Relaxed point defects in MgSiO3 (P21/c)

Each is one defect in a periodic cell, named by the atoms that it adds and removes. Nearby atoms may have rearranged, and its site needn't be the most stable one. Unless it was free, the lattice is the bulk crystal's, which may come from another functional.

One interstitial Ag atom (AgMg16O48Si16, charge +3, atomic moments summing to 1.8 μB), loosely relaxed in r2SCAN:
81
Lattice="8.1878 0 5.0277 1.1867 8.8098 -5.0276 -1.1867 8.8098 5.0276" pbc="T T T"
Mg 2.922 8.949 -2.69
O 1.419 11.535 -1.689
O 3.88 7.487 -1.623
O 1.47 5.889 -1.266
Si 5.45 7.377 -1.282
O 1.562 8.968 -1.269
O 6.305 8.735 -1.165
Si 0.724 10.25 -0.852
Mg 2.324 4.361 -0.259
Mg 2.283 13.063 -0.261
Mg 2.392 7.484 -0.177
O 5.735 6.333 -0.049
O 3.69 11.281 0.072
Mg 6.994 10.18 0.186
O 0.908 1.708 0.842
O 0.786 10.506 0.814
O 3.155 14.611 0.837
O 3.22 5.832 0.882
Si 8.707 7.35 0.913
O 3.28 8.793 1.03
O 0.973 4.259 1.227
Si 4.795 5.782 1.197
O 0.813 7.437 1.245
O 7.843 8.649 1.224
O 0.956 13.098 1.209
Si 4.695 14.418 1.193
Si 3.974 10.2 1.288
O 7.945 11.755 1.305
O 0.915 16.237 1.252
O 5.463 13.063 1.418
O 5.488 4.383 1.521
O 5.559 10.148 1.632
Si 0.149 2.973 1.678
Si 0.138 11.817 1.654
O 7.986 6.106 1.752
Mg 1.771 5.741 2.309
Mg 1.689 8.97 2.263
Mg 1.765 14.611 2.315
O 5.117 6.871 2.416
O 5.05 15.445 2.456
O 3.056 1.972 2.59
O 3.085 10.75 2.588
Mg 6.457 3.114 2.741
Mg 6.527 8.664 2.719
Mg 6.417 11.802 2.677
O 0.282 11.585 3.316
Si 8.081 5.863 3.403
O 2.561 7.4 3.374
O 2.754 13.323 3.446
Si 8.079 14.559 3.368
O 2.748 4.454 3.544
Si 4.133 7.325 3.618
O 0.279 5.779 3.699
O 0.289 8.989 3.732
Si 3.39 11.899 3.729
Si 3.407 3.032 3.832
O 7.24 4.587 3.832
O 7.326 10.198 3.799
O 7.205 13.303 3.763
O 7.386 1.574 3.866
O 4.834 8.757 4.048
O 4.991 2.964 4.126
O 4.961 11.829 4.11
O 7.331 7.138 4.235
Si -0.4 10.357 4.214
O 7.437 15.827 4.285
Mg 1.104 7.413 4.78
O 4.422 6.321 4.951
O 2.414 11.46 5.04
Mg 5.908 10.362 5.181
Mg 5.878 13.357 5.242
Mg 5.932 4.448 5.285
Si 7.451 7.329 5.883
O 2.201 8.92 5.926
Ag 4.294 8.295 6.104
O 6.488 8.601 6.334
Si 2.7 10.455 6.266
O 6.736 11.827 6.333
O 4.323 10.397 6.521
O 6.737 6.079 6.742
Mg 5.829 8.628 8.252

One interstitial Ag atom (AgMg16O48Si16, charge -1), loosely relaxed in r2SCAN:
81
Lattice="8.1878 0 5.0277 1.1867 8.8098 -5.0276 -1.1867 8.8098 5.0276" pbc="T T T"
Mg 2.973 8.868 -2.715
O 1.514 11.472 -1.677
O 3.82 7.405 -1.555
O 1.601 8.962 -1.265
O 1.421 5.744 -1.157
Si 5.403 7.394 -1.195
O 6.183 8.783 -1.147
Si 0.73 10.23 -0.847
Mg 2.372 4.249 -0.209
Mg 2.355 13.084 -0.203
Mg 2.337 7.431 -0.145
O 3.68 11.157 -0.013
Mg 7.072 10.102 0.115
O 5.633 6.537 0.185
O 0.887 1.556 0.782
O 0.832 10.509 0.803
O 3.185 5.774 0.927
O 3.16 14.598 0.934
O 3.359 8.726 1.046
Si 8.647 7.268 1.062
O 0.863 7.464 1.233
O 0.992 13.053 1.249
O 5.446 13.162 1.205
O 1.166 4.04 1.319
Si 4.749 5.737 1.303
O 7.837 8.619 1.293
Si 4.031 10.152 1.26
O 8.047 11.584 1.266
Si 4.727 14.584 1.31
O 0.877 16.178 1.324
O 5.497 4.336 1.412
O 5.615 10.204 1.534
Si 0.123 11.783 1.637
Si 0.228 2.795 1.692
O 7.946 6.063 1.931
Mg 1.717 5.771 2.324
Mg 1.72 8.92 2.257
Mg 1.742 14.562 2.379
O 3.047 1.863 2.479
O 3.113 10.776 2.497
Mg 6.431 11.896 2.487
Mg 6.458 2.997 2.601
O 5.027 15.346 2.697
O 4.957 6.477 2.77
Mg 6.596 8.729 2.815
O 0.21 11.524 3.299
O 2.555 7.405 3.395
Si 8.065 14.69 3.426
O 2.707 13.238 3.522
O 2.878 4.396 3.57
Si 8.005 5.873 3.553
O 7.275 13.273 3.583
O 7.373 1.4 3.732
Si 3.375 2.868 3.731
O 7.051 4.573 3.749
O 7.374 10.316 3.72
Si 3.417 11.83 3.732
O 0.302 5.768 3.803
Si 4.104 7.49 3.787
O 4.843 8.89 3.807
O 0.465 8.98 3.758
O 4.967 2.861 3.976
O 5.001 11.868 4.003
O 7.419 7.299 4.128
Si -0.438 10.213 4.145
Mg 5.099 4.852 4.321
O 7.189 15.347 4.697
Mg 1.142 7.412 4.848
Mg 5.811 10.3 5.042
O 2.517 11.232 5.008
O 4.343 6.637 5.169
Mg 6.018 13.504 5.184
Si 7.392 7.405 6.002
O 2.174 8.716 6.008
O 6.647 8.855 5.952
Ag 7.059 5.056 6.062
Si 2.813 10.156 6.226
O 6.75 11.859 6.246
O 4.392 10.229 6.535
Mg 5.395 8.75 7.564
O 6.729 7.315 7.653

One interstitial Ag atom (AgMg16O48Si16, atomic moments summing to 0.7 μB), loosely relaxed in r2SCAN:
81
Lattice="8.1878 0 5.0277 1.1867 8.8098 -5.0276 -1.1867 8.8098 5.0276" pbc="T T T"
Mg 3.002 8.866 -2.669
O 1.523 11.482 -1.641
O 3.826 7.385 -1.531
O 1.399 5.748 -1.233
Si 5.407 7.383 -1.181
O 1.595 8.961 -1.236
O 6.163 8.776 -1.053
Si 0.737 10.237 -0.814
Mg 2.335 4.245 -0.227
Mg 2.358 13.076 -0.189
Mg 2.357 7.426 -0.148
O 3.676 11.184 0.018
O 5.67 6.404 0.124
Mg 7.053 10.128 0.154
O 0.896 1.553 0.793
O 0.845 10.501 0.837
O 3.166 5.777 0.901
O 3.189 14.584 0.924
Si 8.697 7.405 1.037
O 3.353 8.732 1.056
O 0.854 7.4 1.213
O 5.529 13.208 1.243
O 1.15 4.048 1.341
Si 4.727 5.72 1.284
Si 4.019 10.163 1.282
O 8.048 11.574 1.345
O 0.983 13.049 1.253
Si 4.764 14.609 1.294
O 7.865 8.708 1.38
O 0.912 16.191 1.365
O 5.417 4.295 1.48
O 5.601 10.236 1.576
Si 0.243 2.774 1.725
Si 0.121 11.776 1.659
O 7.974 6.098 1.751
Mg 1.693 8.915 2.25
Mg 1.758 5.756 2.345
Mg 1.768 14.554 2.376
O 3.056 1.843 2.51
O 3.103 10.761 2.529
Mg 6.439 2.919 2.629
Mg 6.445 11.957 2.564
O 5.043 15.452 2.642
O 4.955 6.539 2.703
Mg 6.554 8.817 2.799
O 0.209 11.504 3.325
Si 8.011 5.884 3.396
O 2.548 7.417 3.393
O 2.698 13.219 3.539
Si 8.043 14.766 3.525
O 2.898 4.395 3.57
O 7.029 4.618 3.605
O 0.383 8.917 3.727
O 7.355 1.371 3.761
Si 3.38 2.858 3.753
O 0.276 5.788 3.773
Si 4.105 7.508 3.765
O 7.372 10.344 3.781
Si 3.405 11.81 3.762
O 7.188 13.435 3.759
O 4.857 8.899 3.856
O 4.97 2.854 4.012
O 7.398 7.294 4.065
O 4.992 11.86 4.055
Mg 5.068 4.854 4.234
Si -0.451 10.192 4.157
O 7.38 15.924 4.488
Mg 1.159 7.425 4.872
O 2.524 11.211 5.042
O 4.375 6.615 5.115
Mg 5.815 10.261 5.104
Mg 5.868 13.374 5.258
Si 7.44 7.424 5.837
Ag 7.136 4.942 5.887
O 2.167 8.707 6.019
O 6.739 8.86 6.05
Si 2.826 10.133 6.253
O 6.739 11.831 6.287
O 4.405 10.158 6.579
O 6.541 6.846 7.211
Mg 5.419 8.606 7.655

One interstitial Ag atom (AgMg16O48Si16, charge +2, atomic moments summing to 0.9 μB), loosely relaxed in r2SCAN:
81
Lattice="8.1878 0 5.0277 1.1867 8.8098 -5.0276 -1.1867 8.8098 5.0276" pbc="T T T"
Mg 2.968 8.882 -2.72
O 1.507 11.515 -1.659
O 3.835 7.388 -1.604
O 1.427 5.799 -1.256
Si 5.415 7.428 -1.29
O 1.583 8.968 -1.267
O 6.106 8.827 -1.005
Si 0.756 10.252 -0.818
Mg 2.29 4.263 -0.241
Mg 2.387 7.476 -0.179
Mg 2.377 13.089 -0.183
O 5.71 6.334 -0.071
O 3.688 11.278 0.074
Mg 7.01 10.13 0.182
O 0.915 1.644 0.803
O 0.852 10.51 0.834
O 3.163 5.81 0.859
Si 8.691 7.409 0.936
O 3.261 14.575 0.92
O 3.349 8.782 1.033
Si 4.739 5.827 1.137
O 0.881 4.227 1.24
O 0.902 7.44 1.22
O 0.996 13.069 1.245
Si 4.832 14.645 1.247
O 7.84 8.684 1.34
Si 4.009 10.204 1.308
O 0.898 16.19 1.284
O 7.989 11.507 1.392
O 5.554 13.218 1.512
O 5.423 4.436 1.597
O 5.588 10.25 1.628
Si 0.218 2.845 1.714
O 7.953 6.133 1.739
Si 0.144 11.794 1.661
Mg 1.756 5.788 2.322
Mg 1.74 8.961 2.286
Mg 1.795 14.561 2.358
O 5.006 6.757 2.511
O 5.146 15.7 2.458
O 3.044 1.832 2.56
O 3.108 10.751 2.592
Mg 6.505 2.89 2.674
Mg 6.525 8.784 2.781
Mg 6.417 11.831 2.753
O 0.215 11.531 3.327
Si 8.058 5.896 3.383
O 2.586 7.431 3.4
O 2.89 4.396 3.474
O 2.699 13.235 3.549
Si 8.113 14.724 3.488
Mg 4.999 4.915 3.561
O 7.093 4.632 3.689
Si 4.144 7.524 3.738
O 0.387 8.943 3.733
O 7.351 1.403 3.82
Si 3.373 2.871 3.772
O 0.327 5.805 3.787
O 7.364 10.279 3.837
Si 3.39 11.828 3.812
O 7.243 13.417 3.769
O 4.972 2.935 4.03
O 4.908 8.881 3.978
Si -0.439 10.224 4.167
O 4.972 11.856 4.161
O 7.366 7.153 4.269
O 7.402 15.962 4.328
O 4.466 6.394 4.934
Mg 1.186 7.45 4.859
O 2.497 11.28 5.108
Mg 5.816 10.233 5.193
Mg 5.893 13.372 5.272
Ag 6.39 4.64 5.781
Si 7.517 7.531 5.913
O 2.168 8.739 6.005
O 6.681 8.825 6.276
Si 2.81 10.164 6.283
O 6.751 11.842 6.307
O 4.387 10.206 6.633
O 6.786 6.414 6.925
Mg 5.314 8.678 7.75

One interstitial N atom (Mg16NO48Si16, charge -3), loosely relaxed in r2SCAN:
81
Lattice="8.1878 0 5.0277 1.1867 8.8098 -5.0276 -1.1867 8.8098 5.0276" pbc="T T T"
Mg 2.949 9.06 -2.829
O 1.499 11.478 -2.076
O 3.875 7.449 -1.6
Si 5.45 7.437 -1.28
O 1.615 9.016 -1.319
O 1.522 5.941 -1.243
Si 0.805 10.379 -1.077
O 6.168 8.828 -1.027
Mg 2.357 4.324 -0.285
Mg 2.409 7.551 -0.164
O 5.757 6.38 -0.05
Mg 2.296 12.883 -0.06
N 3.709 11.365 0.05
Mg 7.072 10.192 0.112
O 0.99 11.214 0.259
O 0.89 1.696 0.633
O 3.273 5.853 0.871
Si 8.762 7.39 0.874
O 3.296 14.598 0.942
O 0.975 4.341 1.109
O 3.303 8.802 1.084
O 7.947 11.815 1.115
Si 4.844 5.807 1.222
O 7.88 8.665 1.242
Si 3.993 10.26 1.225
O 0.906 7.388 1.267
Si 4.873 14.602 1.253
O 0.946 16.205 1.301
Si 0.188 2.977 1.366
O 5.552 4.408 1.467
O 0.964 13.175 1.481
O 5.606 13.227 1.529
O 5.608 10.183 1.586
O 8.027 6.148 1.734
Si 0.205 11.731 1.717
O 0.242 10.12 2.171
Mg 1.827 5.717 2.333
Mg 1.751 8.885 2.43
Mg 1.856 14.615 2.404
O 3.163 1.932 2.521
O 5.163 6.87 2.455
O 5.166 15.679 2.47
O 3.16 10.735 2.623
Mg 6.478 11.828 2.631
Mg 6.517 3.053 2.665
Mg 6.485 8.718 2.678
O 2.869 4.47 3.38
Si 8.147 5.872 3.381
O 2.695 7.357 3.45
Si 8.17 14.601 3.404
O 0.156 11.881 3.557
O 2.843 13.272 3.565
O 7.407 1.384 3.71
O 7.383 10.222 3.691
Si 3.421 3.022 3.781
O 7.217 4.641 3.753
O 0.359 5.714 3.806
Si 4.273 7.406 3.755
Si 3.477 11.825 3.793
O 7.283 13.334 3.771
Si -0.299 10.247 3.865
O 5.048 2.997 4.036
O 0.469 8.814 4.025
O 4.96 8.815 4.016
O 5.066 11.806 4.108
O 7.441 7.133 4.243
O 7.472 15.868 4.264
Mg 1.296 7.364 4.937
O 4.582 6.335 4.981
O 2.593 11.279 5.081
Mg 5.852 4.497 5.153
Mg 5.945 10.19 5.201
Mg 5.954 13.311 5.246
Si 7.525 7.354 5.903
O 2.264 8.759 6.066
O 6.55 8.551 6.238
Si 2.89 10.207 6.292
O 6.783 11.862 6.294
O 4.472 10.238 6.606
O 6.878 6.078 6.786
Mg 5.325 8.731 7.735

One interstitial N atom (Mg16NO48Si16, charge -1), loosely relaxed in r2SCAN:
81
Lattice="8.1878 0 5.0277 1.1867 8.8098 -5.0276 -1.1867 8.8098 5.0276" pbc="T T T"
Mg 2.956 8.954 -2.771
O 1.442 11.535 -1.91
O 3.834 7.433 -1.6
O 1.553 8.942 -1.388
Si 5.413 7.421 -1.268
O 1.481 5.888 -1.246
Si 0.75 10.286 -1.06
O 6.108 8.828 -1.012
Mg 2.329 4.303 -0.283
Mg 2.357 7.495 -0.174
Mg 2.261 12.985 -0.098
O 5.716 6.357 -0.046
O 3.774 11.286 0.045
Mg 7.021 10.18 0.15
N 1.105 10.945 0.437
O 0.831 1.704 0.765
O 3.236 5.821 0.904
Si 8.693 7.387 0.873
O 3.233 14.603 0.924
O 3.289 8.807 1.017
O 0.971 4.302 1.144
Si 4.813 5.803 1.237
O 7.825 8.668 1.247
O 7.913 11.817 1.193
O 0.896 16.227 1.24
O 0.879 7.344 1.269
Si 3.992 10.215 1.265
Si 4.811 14.596 1.254
O 0.879 13.234 1.416
Si 0.129 3.01 1.516
O 5.508 4.399 1.506
O 0.554 10.102 1.548
O 5.505 13.191 1.52
O 5.581 10.199 1.59
O 7.975 6.145 1.743
Si 0.167 11.8 1.679
Mg 1.785 5.719 2.343
Mg 1.781 8.847 2.388
Mg 1.811 14.63 2.388
O 5.119 6.876 2.463
O 5.114 15.678 2.465
O 3.123 1.924 2.553
O 3.152 10.778 2.574
Mg 6.462 3.055 2.68
Mg 6.447 8.691 2.697
Mg 6.429 11.843 2.673
Si 8.098 5.865 3.392
O 2.651 7.362 3.447
O 0.191 11.669 3.442
Si 8.097 14.622 3.4
O 2.689 4.403 3.516
O 2.771 13.258 3.539
O 7.331 10.198 3.708
O 7.36 1.409 3.766
Si 3.417 3.015 3.761
O 7.221 4.595 3.783
O 0.295 5.772 3.786
Si 4.234 7.397 3.772
O 0.41 8.957 3.837
Si 3.443 11.837 3.797
O 7.235 13.345 3.793
O 4.904 8.815 4.029
O 5.002 3.015 4.082
Si -0.427 10.279 4.136
O 5.021 11.805 4.138
O 7.405 15.901 4.248
O 7.393 7.12 4.258
Mg 1.206 7.414 4.879
O 4.533 6.312 4.982
O 2.542 11.282 5.079
Mg 5.851 4.531 5.215
Mg 5.891 10.162 5.215
Mg 5.911 13.308 5.271
Si 7.492 7.349 5.918
O 2.165 8.787 6.025
O 6.558 8.573 6.296
Si 2.844 10.204 6.288
O 6.752 11.816 6.321
O 4.418 10.223 6.634
O 6.814 6.061 6.772
Mg 5.286 8.705 7.764

One interstitial N atom (Mg16NO48Si16, charge +1, atomic moments summing to 1.5 μB), loosely relaxed in r2SCAN:
81
Lattice="8.1878 0 5.0277 1.1867 8.8098 -5.0276 -1.1867 8.8098 5.0276" pbc="T T T"
Mg 2.844 8.944 -2.696
O 3.848 7.441 -1.663
O 1.421 11.503 -1.72
O 1.485 5.854 -1.291
Si 5.42 7.365 -1.255
O 1.548 8.95 -1.254
O 6.12 8.785 -1.043
Si 0.706 10.242 -0.858
Mg 2.329 4.328 -0.266
Mg 2.394 7.448 -0.173
Mg 2.311 13.058 -0.226
O 5.692 6.324 -0.011
O 3.683 11.288 0.085
Mg 7.012 10.146 0.175
O 0.856 1.66 0.818
O 0.813 10.505 0.797
O 3.221 5.804 0.887
Si 8.678 7.37 0.858
O 3.216 14.626 0.878
O 3.301 8.791 0.994
O 1.003 4.219 1.217
O 0.864 7.381 1.247
O 0.974 13.064 1.233
Si 4.801 14.538 1.242
O 0.901 16.23 1.208
Si 4.066 1.762 1.348
Si 4.79 5.781 1.275
O 7.832 8.649 1.276
Si 3.994 10.191 1.286
O 7.938 11.782 1.273
O 5.457 4.351 1.538
O 5.457 13.109 1.481
Si 0.139 2.954 1.647
O 5.575 10.19 1.607
Si 0.127 11.782 1.649
O 8 6.101 1.721
Mg 1.791 5.727 2.308
Mg 1.752 8.905 2.282
Mg 1.788 14.589 2.312
O 5.1 6.847 2.483
O 5.135 15.512 2.543
O 3.084 2.012 2.603
O 3.094 10.726 2.587
Mg 6.486 3.08 2.739
Mg 6.461 8.672 2.729
Mg 6.414 11.826 2.681
O 0.238 11.518 3.312
Si 8.089 5.862 3.383
O 2.623 7.363 3.403
Si 8.041 14.617 3.355
O 2.73 13.27 3.453
O 2.712 4.443 3.55
O 0.253 5.749 3.708
Si 3.411 11.868 3.73
O 7.359 1.406 3.808
O 7.254 4.577 3.813
Si 4.209 7.374 3.791
O 0.437 8.964 3.783
O 7.321 10.22 3.788
O 7.187 13.352 3.781
Si 3.414 3.061 3.87
O 4.916 8.795 4.019
O 4.999 2.987 4.136
O 4.969 11.802 4.127
O 7.389 7.131 4.231
Si -0.438 10.241 4.174
O 7.412 15.916 4.226
Mg 1.064 7.293 4.709
O 4.54 6.242 4.967
O 2.481 11.422 5.073
Mg 5.836 10.162 5.192
Mg 5.844 13.314 5.246
Mg 5.882 4.52 5.261
N 3.159 8.177 5.781
Si 7.476 7.367 5.891
O 2.163 9.032 6.001
O 6.617 8.645 6.312
O 6.737 11.807 6.311
O 6.773 6.083 6.731
O 4.415 10.315 6.661
Mg 5.317 8.688 7.789

One interstitial N atom (Mg16NO48Si16, charge +3), loosely relaxed in r2SCAN:
81
Lattice="8.1878 0 5.0277 1.1867 8.8098 -5.0276 -1.1867 8.8098 5.0276" pbc="T T T"
Mg 2.956 8.949 -2.738
O 3.804 7.409 -1.583
O 1.479 11.525 -1.613
O 1.478 5.745 -1.272
Si 5.386 7.429 -1.217
O 1.687 8.976 -1.174
O 6.085 8.841 -1.047
Si 0.799 10.235 -0.775
Mg 2.205 4.196 -0.153
Mg 2.339 7.343 -0.227
Mg 2.277 13.127 -0.224
O 5.706 6.382 0.011
O 3.727 11.211 -0.012
Mg 7.046 10.114 0.188
O 0.86 1.69 0.849
O 3.217 5.732 0.839
Si 8.682 7.359 0.834
O 0.875 10.467 0.895
O 3.176 14.563 0.943
Si 4.801 5.724 1.208
O 0.842 7.371 1.158
O 0.883 16.229 1.226
O 7.833 8.623 1.282
O 3.494 8.774 1.347
Si 4.106 10.342 1.31
O 1.025 13.027 1.316
O 0.989 4.236 1.358
O 7.986 11.708 1.379
O 5.538 4.363 1.522
O 5.476 13.118 1.5
O 5.665 10.259 1.632
O 8.024 6.054 1.703
Si 0.157 11.762 1.728
Si 0.179 2.926 1.751
Si 4.324 14.113 1.997
Mg 1.422 8.956 2.209
Mg 1.765 5.79 2.329
Mg 1.633 14.672 2.264
O 4.995 6.832 2.424
O 3.128 2.147 2.484
O 3.172 10.905 2.536
O 5.016 15.479 2.58
Mg 6.447 3.017 2.704
Si 3.957 8.035 2.836
Mg 6.649 8.669 2.829
Mg 6.554 11.788 2.775
O 3.328 13.41 3.203
O 2.515 7.503 3.273
Si 8.078 5.787 3.359
O 0.267 11.522 3.392
Si 8.085 14.651 3.361
O 2.905 4.562 3.651
O 0.296 5.834 3.734
O 7.33 1.428 3.815
Si 3.5 3.033 3.802
O 7.262 4.509 3.829
O 0.305 8.943 3.772
O 4.858 8.906 3.809
Si 3.594 11.878 3.774
O 7.271 13.358 3.806
O 7.417 10.183 3.871
O 5.051 2.962 4.179
O 7.364 7.08 4.176
Si -0.483 10.243 4.223
O 5.128 11.774 4.178
O 7.383 15.92 4.208
N 4.457 5.712 4.482
Mg 1.248 7.505 4.863
O 4.124 6.676 4.989
O 2.568 11.515 5.01
Mg 5.845 10.145 5.207
Mg 5.989 13.321 5.33
Mg 6.023 4.338 5.372
Si 7.441 7.315 5.842
O 2.092 8.951 5.975
O 6.572 8.585 6.25
Si 2.817 10.343 6.239
O 6.787 11.765 6.36
O 4.39 10.259 6.588
O 6.773 6.036 6.702
Mg 5.281 8.733 7.756

One interstitial N atom (Mg16NO48Si16, charge -2, atomic moments summing to 0.7 μB), loosely relaxed in r2SCAN:
81
Lattice="8.1878 0 5.0277 1.1867 8.8098 -5.0276 -1.1867 8.8098 5.0276" pbc="T T T"
Mg 2.928 9.021 -2.871
O 1.519 11.503 -2.049
O 3.873 7.439 -1.607
O 1.516 5.936 -1.255
Si 5.449 7.424 -1.285
O 1.637 9.023 -1.341
Si 0.827 10.378 -1.069
O 6.161 8.823 -1.029
Mg 2.35 4.332 -0.285
Mg 2.396 7.532 -0.192
O 5.758 6.371 -0.053
Mg 2.259 12.964 -0.095
Mg 7.102 10.174 0.12
N 3.764 11.383 0.105
O 1.119 11.168 0.289
O 0.885 1.703 0.642
O 3.272 5.857 0.882
Si 8.753 7.382 0.859
O 3.279 14.591 0.923
O 3.27 8.837 1.038
O 0.978 4.345 1.115
O 7.946 11.816 1.138
Si 4.848 5.811 1.222
O 0.894 7.388 1.246
Si 4.855 14.59 1.242
O 7.883 8.66 1.251
Si 4.021 10.211 1.333
O 0.938 16.185 1.28
Si 0.191 2.984 1.382
O 5.544 4.405 1.482
O 0.966 13.167 1.456
O 5.535 13.17 1.482
O 5.624 10.192 1.603
O 8.02 6.134 1.715
Si 0.225 11.722 1.721
O 0.218 10.11 2.16
Mg 1.812 5.739 2.315
O 5.161 6.882 2.449
Mg 1.704 8.868 2.421
Mg 1.849 14.609 2.398
O 3.149 1.911 2.545
O 5.161 15.649 2.466
Mg 6.539 3.054 2.664
Mg 6.531 8.698 2.722
O 3.172 10.745 2.652
Mg 6.492 11.845 2.654
O 2.794 4.451 3.421
Si 8.142 5.867 3.365
O 2.696 7.365 3.431
Si 8.152 14.621 3.38
O 0.179 11.877 3.55
O 2.837 13.273 3.571
O 7.407 1.398 3.717
Si 3.453 3.039 3.711
O 7.405 10.241 3.721
O 7.22 4.634 3.756
O 0.343 5.745 3.78
Si 4.274 7.41 3.753
Si 3.482 11.842 3.832
O 7.275 13.351 3.757
Si -0.299 10.255 3.87
O 0.473 8.828 4.035
O 4.96 8.823 4.011
O 5.038 3.007 4.054
O 5.071 11.813 4.124
O 7.436 7.142 4.217
O 7.457 15.887 4.241
Mg 1.293 7.366 4.926
O 4.569 6.32 4.971
O 2.591 11.286 5.11
Mg 5.876 4.516 5.176
Mg 5.948 10.196 5.216
Mg 5.963 13.328 5.258
Si 7.512 7.353 5.881
O 2.264 8.751 6.071
O 6.536 8.545 6.23
Si 2.894 10.193 6.297
O 6.809 11.864 6.277
O 4.469 10.243 6.626
O 6.861 6.067 6.754
Mg 5.334 8.727 7.745

One interstitial N atom (Mg16NO48Si16, atomic moments summing to 0.7 μB), loosely relaxed in r2SCAN:
81
Lattice="8.1878 0 5.0277 1.1867 8.8098 -5.0276 -1.1867 8.8098 5.0276" pbc="T T T"
Mg 2.979 8.928 -2.712
O 1.415 11.535 -1.764
O 3.834 7.401 -1.6
O 1.469 5.79 -1.285
Si 5.415 7.386 -1.269
O 1.608 9 -1.281
O 6.151 8.771 -1.013
Si 0.722 10.269 -0.908
Mg 2.331 4.283 -0.231
Mg 2.416 7.458 -0.196
Mg 2.364 13.065 -0.213
O 5.691 6.292 -0.058
O 3.682 11.281 0.032
Mg 7.024 10.12 0.153
O 0.825 1.702 0.749
O 0.822 10.531 0.749
O 3.203 5.805 0.887
O 3.212 14.59 0.886
Si 8.684 7.408 1.004
O 3.318 8.793 0.99
O 0.891 7.438 1.145
O 0.963 4.253 1.209
Si 4.778 5.781 1.239
O 7.915 11.76 1.243
O 0.969 13.067 1.223
Si 4.793 14.594 1.22
Si 3.992 10.208 1.253
O 0.9 16.218 1.311
O 7.84 8.7 1.351
O 5.447 4.363 1.523
O 5.508 13.196 1.491
Si 0.118 2.964 1.606
O 5.57 10.225 1.586
Si 0.112 11.781 1.617
O 7.994 6.059 1.695
Mg 1.76 5.751 2.318
Mg 1.74 8.922 2.268
Mg 1.8 14.562 2.341
O 5.08 6.869 2.44
O 5.056 15.663 2.438
O 3.096 1.887 2.547
O 3.084 10.738 2.544
Mg 6.412 2.999 2.662
Mg 6.433 8.716 2.714
Mg 6.424 11.862 2.675
Si 8.091 5.823 3.326
O 0.225 11.502 3.273
O 2.593 7.387 3.376
O 2.709 4.391 3.476
O 2.7 13.215 3.505
O 7.335 1.367 3.747
Si 3.391 2.98 3.749
O 7.21 4.565 3.727
Si 4.173 7.413 3.722
O 0.382 8.94 3.725
Si 8.039 14.605 3.685
O 0.269 5.784 3.779
O 7.329 10.247 3.757
Si 3.384 11.805 3.766
O 7.507 7.278 3.945
O 7.249 13.262 3.936
O 4.861 8.826 3.988
O 4.97 2.941 4.085
Si -0.464 10.227 4.126
O 4.963 11.804 4.102
O 7.359 15.889 4.445
O 4.457 6.348 4.942
Mg 1.191 7.446 4.853
Mg 5.8 10.198 5.145
O 2.501 11.263 5.067
Mg 5.84 4.415 5.156
Mg 5.812 13.306 5.279
Si 7.574 7.52 5.589
O 2.124 8.774 6
N 6.834 6.001 6.066
O 6.692 8.722 6.132
Si 2.817 10.177 6.272
O 6.716 11.787 6.302
O 4.395 10.18 6.61
O 6.383 6.456 7.278
Mg 5.351 8.602 7.677

One interstitial N atom (Mg16NO48Si16, charge +2, atomic moments summing to 0.8 μB), loosely relaxed in r2SCAN:
81
Lattice="8.1878 0 5.0277 1.1867 8.8098 -5.0276 -1.1867 8.8098 5.0276" pbc="T T T"
Mg 2.988 8.96 -2.733
O 3.821 7.424 -1.559
O 1.438 11.502 -1.644
O 1.495 5.744 -1.269
Si 5.41 7.402 -1.221
O 1.678 8.96 -1.182
O 6.107 8.811 -1.037
Si 0.778 10.214 -0.796
Mg 2.349 7.347 -0.207
Mg 2.291 13.118 -0.243
Mg 2.222 4.208 -0.135
O 5.737 6.328 -0.021
O 3.698 11.13 -0.021
Mg 7.03 10.118 0.179
O 0.84 1.692 0.833
O 3.246 5.755 0.867
Si 8.693 7.365 0.852
O 0.854 10.453 0.882
O 3.181 14.568 0.931
Si 4.833 5.781 1.236
O 0.84 7.352 1.155
O 0.895 16.226 1.243
O 0.957 4.24 1.322
O 7.845 8.631 1.292
Si 4.09 10.338 1.33
O 1.024 13.018 1.303
O 3.427 8.803 1.4
O 7.951 11.716 1.354
O 5.552 4.419 1.585
O 5.655 10.233 1.621
O 5.442 13.059 1.557
Si 0.147 2.934 1.724
O 8.036 6.057 1.72
Si 0.154 11.757 1.719
Si 4.334 14.115 1.969
Mg 1.416 8.925 2.2
O 5.081 7.016 2.315
Mg 1.656 14.659 2.265
Mg 1.794 5.734 2.368
O 3.109 2.03 2.489
O 3.177 10.961 2.537
O 5.021 15.477 2.57
Mg 6.429 3.024 2.717
Mg 6.586 8.651 2.793
Mg 6.531 11.792 2.776
Si 3.942 8.05 2.883
O 3.312 13.443 3.205
O 2.517 7.463 3.276
Si 8.087 5.771 3.376
O 0.271 11.506 3.381
Si 8.084 14.649 3.375
O 2.726 4.421 3.586
O 0.288 5.84 3.746
O 7.323 1.425 3.802
Si 3.426 3 3.78
O 7.282 4.488 3.846
O 0.299 8.932 3.766
O 4.81 8.994 3.813
Si 3.597 11.916 3.776
O 7.274 13.352 3.819
O 7.393 10.164 3.857
O 4.993 2.94 4.153
O 7.371 7.07 4.181
Si -0.489 10.235 4.212
O 5.122 11.805 4.21
O 7.385 15.913 4.231
N 4.729 5.864 4.488
Mg 1.269 7.468 4.857
O 2.569 11.536 5.021
O 4.389 6.817 5.073
Mg 5.834 10.149 5.2
Mg 5.924 4.339 5.343
Mg 5.982 13.342 5.341
Si 7.439 7.308 5.849
O 2.104 8.932 5.926
O 6.59 8.597 6.25
Si 2.815 10.322 6.224
O 6.779 11.764 6.36
O 4.386 10.26 6.587
O 6.769 6.051 6.728
Mg 5.275 8.726 7.74
